Relaxed surfaces of B2Pt9GeAu5 (P31m)

Miller indices refer to the conventional cell with roughly a = 4.8 Å, c = 12.3 Å. A slab's termination, or an adsorbate's site, needn't be the most stable one. Unless it was free, the lattice is the bulk crystal's, which may come from another functional.

A (0001) slab (5 Au, 2 B, 1 Ge and 9 Pt atoms), relaxed in RPBE with the first 8 atoms held:
17
Lattice="4.9575 0 0 -2.4787 4.2933 0 0 0 24.4926" pbc="T T F"
Au 3.313 0 5.842
Au 0.822 1.424 5.842
Au -1.657 2.869 5.842
Pt 1.653 0 8.35
Pt -0.827 1.432 8.35
Pt 1.652 2.861 8.35
B 2.479 1.431 9.776
B 0 2.862 9.776
Pt 1.646 0 11.208
Pt -0.823 1.426 11.208
Pt 1.656 2.868 11.208
Pt 3.302 0 13.613
Pt 0.828 1.434 13.613
Pt -1.651 2.86 13.613
Ge 0 0 15.699
Au 2.479 1.431 16.095
Au 0 2.862 16.095

A (0001) slab with C added as an adsorbate (15 Au, 6 B, 1 C, 3 Ge and 27 Pt atoms), relaxed in RPBE with the first 24 atoms held:
52
Lattice="0 8.5866 0 -7.4362 4.2933 0 0 0 24.4926" pbc="T T F"
Au -1.657 2.869 5.842
Au -4.123 4.293 5.842
Au -6.614 5.717 5.842
Au -1.657 5.717 5.842
Au -4.135 7.163 5.842
Au -6.602 8.587 5.842
Au -1.644 8.587 5.842
Au -4.135 10.01 5.842
Au -6.614 11.456 5.842
Pt -0.827 1.432 8.35
Pt -3.305 2.861 8.35
Pt -5.783 4.293 8.35
Pt -0.825 4.293 8.35
Pt -3.305 5.725 8.35
Pt -5.784 7.155 8.35
Pt -0.827 7.155 8.35
Pt -3.304 8.587 8.35
Pt -5.784 10.018 8.35
B -2.479 1.431 9.776
B -4.957 2.862 9.776
B 0 2.862 9.776
B -4.957 5.724 9.776
B 0 5.724 9.776
B -2.479 7.155 9.776
Pt -0.827 1.433 11.217
Pt -3.301 2.869 11.213
Pt -5.796 4.296 11.203
Pt -0.834 4.293 11.213
Pt -3.308 5.73 11.219
Pt -5.786 7.15 11.223
Pt -0.823 7.167 11.203
Pt -3.299 8.586 11.223
Pt -5.779 10.009 11.216
Pt -4.131 4.285 13.601
Pt -1.645 5.72 13.601
Pt -4.129 7.152 13.631
Pt -6.628 8.569 13.624
Pt -4.107 10.024 13.624
Pt -6.597 11.426 13.583
Pt -1.639 2.838 13.654
Pt -6.611 5.711 13.658
Pt -1.64 8.581 13.658
Ge -2.475 4.286 15.643
Ge -4.975 8.618 15.637
Ge -7.333 12.701 15.656
Au -4.892 5.696 16.095
Au -2.487 7.085 16.095
Au -4.975 2.895 16.169
Au -0.019 5.756 16.169
Au -7.24 7.261 16.282
Au -2.668 9.9 16.282
C -0.707 1.225 16.792

A (0001) slab with C added as an adsorbate (15 Au, 6 B, 1 C, 3 Ge and 27 Pt atoms), relaxed in RPBE with the first 24 atoms held:
52
Lattice="0 8.5866 0 -7.4362 4.2933 0 0 0 24.4926" pbc="T T F"
Au -1.657 2.869 5.842
Au -4.123 4.293 5.842
Au -6.614 5.717 5.842
Au -1.657 5.717 5.842
Au -4.135 7.163 5.842
Au -6.602 8.587 5.842
Au -1.644 8.587 5.842
Au -4.135 10.01 5.842
Au -6.614 11.456 5.842
Pt -0.827 1.432 8.35
Pt -3.305 2.861 8.35
Pt -5.783 4.293 8.35
Pt -0.825 4.293 8.35
Pt -3.305 5.725 8.35
Pt -5.784 7.155 8.35
Pt -0.827 7.155 8.35
Pt -3.304 8.587 8.35
Pt -5.784 10.018 8.35
B -2.479 1.431 9.776
B -4.957 2.862 9.776
B 0 2.862 9.776
B -4.957 5.724 9.776
B 0 5.724 9.776
B -2.479 7.155 9.776
Pt -0.826 1.444 11.225
Pt -3.293 2.882 11.202
Pt -5.773 4.3 11.225
Pt -0.821 4.3 11.213
Pt -3.302 5.733 11.213
Pt -5.788 7.148 11.242
Pt -0.814 7.177 11.204
Pt -3.31 8.598 11.212
Pt -5.771 10.019 11.212
Pt -1.645 2.886 13.614
Pt -4.115 4.312 13.614
Pt -1.635 5.755 13.612
Pt -4.118 7.162 13.635
Pt -6.611 8.602 13.635
Pt -1.648 8.595 13.608
Pt -4.121 10.035 13.598
Pt -6.605 11.457 13.608
Pt -6.582 5.773 13.757
Ge -4.95 8.6 15.64
Ge -2.402 4.426 15.674
Ge -0.229 8.19 15.702
C -6.677 5.608 15.782
Au -2.538 10.002 16.081
Au -4.941 11.39 16.081
Au -0.273 3.001 16.393
Au -4.701 5.557 16.393
Au -2.526 7.206 16.359
Au -7.369 10.003 16.359

A (0001) slab with C added as an adsorbate (15 Au, 6 B, 1 C, 3 Ge and 27 Pt atoms), relaxed in RPBE with the first 27 atoms held:
52
Lattice="0 8.5866 0 -7.4362 4.2933 0 0 0 24.4926" pbc="T T F"
Au -2.479 1.431 5.901
Au -4.957 2.862 5.901
Au 0 2.862 5.901
Au -4.957 5.724 5.901
Au 0 5.724 5.901
Au -2.479 7.155 5.901
Ge 0 0 6.291
Ge -2.479 4.293 6.291
Ge -4.957 8.587 6.291
Pt -1.651 2.86 8.378
Pt -4.134 4.293 8.378
Pt -6.608 5.727 8.378
Pt -1.651 5.727 8.378
Pt -4.13 7.153 8.378
Pt -6.613 8.587 8.378
Pt -1.655 8.587 8.378
Pt -4.13 10.02 8.378
Pt -6.608 11.446 8.378
Pt -0.822 1.424 10.782
Pt -3.301 2.869 10.782
Pt -5.792 4.293 10.782
Pt -0.835 4.293 10.782
Pt -3.301 5.717 10.782
Pt -5.78 7.163 10.782
Pt -0.822 7.163 10.782
Pt -3.313 8.587 10.782
Pt -5.78 10.011 10.782
B -2.474 1.435 12.226
B -4.957 2.868 12.226
B -0.006 2.859 12.226
B -4.957 5.718 12.226
B -0.006 5.727 12.226
B -2.474 7.152 12.226
Pt -3.3 2.871 13.641
Pt -0.836 4.293 13.641
Pt -3.3 5.716 13.641
Pt -5.785 7.154 13.638
Pt -3.304 8.587 13.638
Pt -5.785 10.019 13.638
Pt -0.828 1.434 13.661
Pt -5.78 4.293 13.661
Pt -0.828 7.152 13.661
Au -6.617 5.713 16.148
Au -4.145 7.18 16.11
Au -6.582 8.587 16.11
Au -1.639 8.587 16.148
Au -4.145 9.994 16.11
Au -6.617 11.46 16.148
Au -1.608 2.785 16.206
Au -4.221 4.293 16.206
Au -1.608 5.801 16.206
C -2.479 4.293 17.217

A (0001) slab with CH3 added as an adsorbate (15 Au, 6 B, 1 C, 3 Ge, 3 H and 27 Pt atoms), relaxed in RPBE with the first 24 atoms held:
55
Lattice="0 8.5866 0 -7.4362 4.2933 0 0 0 24.4926" pbc="T T F"
Au -1.657 2.869 5.842
Au -4.123 4.293 5.842
Au -6.614 5.717 5.842
Au -1.657 5.717 5.842
Au -4.135 7.163 5.842
Au -6.602 8.587 5.842
Au -1.644 8.587 5.842
Au -4.135 10.01 5.842
Au -6.614 11.456 5.842
Pt -0.827 1.432 8.35
Pt -3.305 2.861 8.35
Pt -5.783 4.293 8.35
Pt -0.825 4.293 8.35
Pt -3.305 5.725 8.35
Pt -5.784 7.155 8.35
Pt -0.827 7.155 8.35
Pt -3.304 8.587 8.35
Pt -5.784 10.018 8.35
B -2.479 1.431 9.776
B -4.957 2.862 9.776
B 0 2.862 9.776
B -4.957 5.724 9.776
B 0 5.724 9.776
B -2.479 7.155 9.776
Pt -0.833 1.436 11.225
Pt -3.297 2.879 11.208
Pt -5.803 4.291 11.208
Pt -0.819 4.297 11.225
Pt -3.299 5.719 11.212
Pt -5.784 7.147 11.225
Pt -0.825 7.163 11.212
Pt -3.312 8.584 11.212
Pt -5.773 10.002 11.208
Pt -4.142 4.291 13.602
Pt -1.651 5.728 13.62
Pt -4.128 7.153 13.62
Pt -1.656 8.585 13.62
Pt -4.128 10.028 13.602
Pt -6.603 11.441 13.602
Pt -1.637 2.867 13.656
Pt -6.622 5.735 13.656
Pt -6.613 8.571 13.656
Ge -2.5 4.295 15.675
Ge -4.946 8.604 15.675
Ge -7.427 12.861 15.675
Au -4.957 2.862 16.134
Au -4.916 5.709 16.075
Au -0.007 5.768 16.075
Au -2.513 9.99 16.075
Au -2.479 7.155 16.151
Au 0 2.862 16.326
C 0 2.862 18.452
H -0.029 1.822 18.79
H -0.886 3.407 18.79
H -6.521 7.651 18.79

A (0001) slab with CH3 added as an adsorbate (15 Au, 6 B, 1 C, 3 Ge, 3 H and 27 Pt atoms), relaxed in RPBE with the first 27 atoms held:
55
Lattice="0 8.5866 0 -7.4362 4.2933 0 0 0 24.4926" pbc="T T F"
Au -2.479 1.431 5.901
Au -4.957 2.862 5.901
Au 0 2.862 5.901
Au -4.957 5.724 5.901
Au 0 5.724 5.901
Au -2.479 7.155 5.901
Ge 0 0 6.291
Ge -2.479 4.293 6.291
Ge -4.957 8.587 6.291
Pt -1.651 2.86 8.378
Pt -4.134 4.293 8.378
Pt -6.608 5.727 8.378
Pt -1.651 5.727 8.378
Pt -4.13 7.153 8.378
Pt -6.613 8.587 8.378
Pt -1.655 8.587 8.378
Pt -4.13 10.02 8.378
Pt -6.608 11.446 8.378
Pt -0.822 1.424 10.782
Pt -3.301 2.869 10.782
Pt -5.792 4.293 10.782
Pt -0.835 4.293 10.782
Pt -3.301 5.717 10.782
Pt -5.78 7.163 10.782
Pt -0.822 7.163 10.782
Pt -3.313 8.587 10.782
Pt -5.78 10.011 10.782
B -2.485 1.438 12.226
B -4.956 2.885 12.237
B -0.002 2.863 12.221
B -4.956 5.702 12.237
B -0.002 5.724 12.221
B -2.485 7.148 12.226
Pt -0.831 1.428 13.632
Pt -0.846 4.293 13.63
Pt -5.789 7.145 13.635
Pt -0.832 7.159 13.632
Pt -3.327 8.586 13.629
Pt -5.789 10.028 13.635
Pt -3.316 2.878 13.655
Pt -5.769 4.293 13.694
Pt -3.316 5.709 13.655
Au -1.716 2.876 16.105
Au -6.688 5.725 16.124
Au -1.717 5.709 16.105
Au -4.192 7.165 16.101
Au -6.657 8.586 16.127
Au -1.705 8.586 16.121
Au -4.192 10.008 16.101
Au -6.688 11.448 16.124
Au -4.221 4.293 16.465
C -4.194 4.294 18.606
H -3.602 3.432 18.926
H -5.229 4.217 18.949
H -3.737 5.234 18.927

A (0001) slab (15 Au, 6 B, 3 Ge and 27 Pt atoms), relaxed in RPBE with the first 24 atoms held:
51
Lattice="0 8.5866 0 -7.4362 4.2933 0 0 0 24.4926" pbc="T T F"
Au -1.657 2.869 5.842
Au -4.123 4.293 5.842
Au -6.614 5.717 5.842
Au -1.657 5.717 5.842
Au -4.135 7.163 5.842
Au -6.602 8.587 5.842
Au -1.644 8.587 5.842
Au -4.135 10.01 5.842
Au -6.614 11.456 5.842
Pt -0.827 1.432 8.35
Pt -3.305 2.861 8.35
Pt -5.783 4.293 8.35
Pt -0.825 4.293 8.35
Pt -3.305 5.725 8.35
Pt -5.784 7.155 8.35
Pt -0.827 7.155 8.35
Pt -3.304 8.587 8.35
Pt -5.784 10.018 8.35
B -2.479 1.431 9.776
B -4.957 2.862 9.776
B 0 2.862 9.776
B -4.957 5.724 9.776
B 0 5.724 9.776
B -2.479 7.155 9.776
Pt -0.825 1.428 11.215
Pt -3.304 2.867 11.216
Pt -5.789 4.292 11.216
Pt -0.83 4.294 11.215
Pt -3.304 5.721 11.216
Pt -5.782 7.158 11.215
Pt -0.824 7.158 11.216
Pt -3.309 8.587 11.216
Pt -5.78 10.014 11.216
Pt -1.649 2.858 13.623
Pt -4.135 4.293 13.624
Pt -6.608 5.729 13.623
Pt -1.65 5.728 13.624
Pt -4.129 7.152 13.624
Pt -6.615 8.586 13.623
Pt -1.657 8.587 13.624
Pt -4.129 10.021 13.624
Pt -6.608 11.445 13.624
Ge 0.001 0.001 15.708
Ge -2.478 4.292 15.708
Ge -4.959 8.586 15.708
Au -2.478 1.432 16.14
Au -4.957 2.862 16.139
Au 0 2.862 16.142
Au -4.958 5.724 16.14
Au 0 5.724 16.14
Au -2.479 7.155 16.135
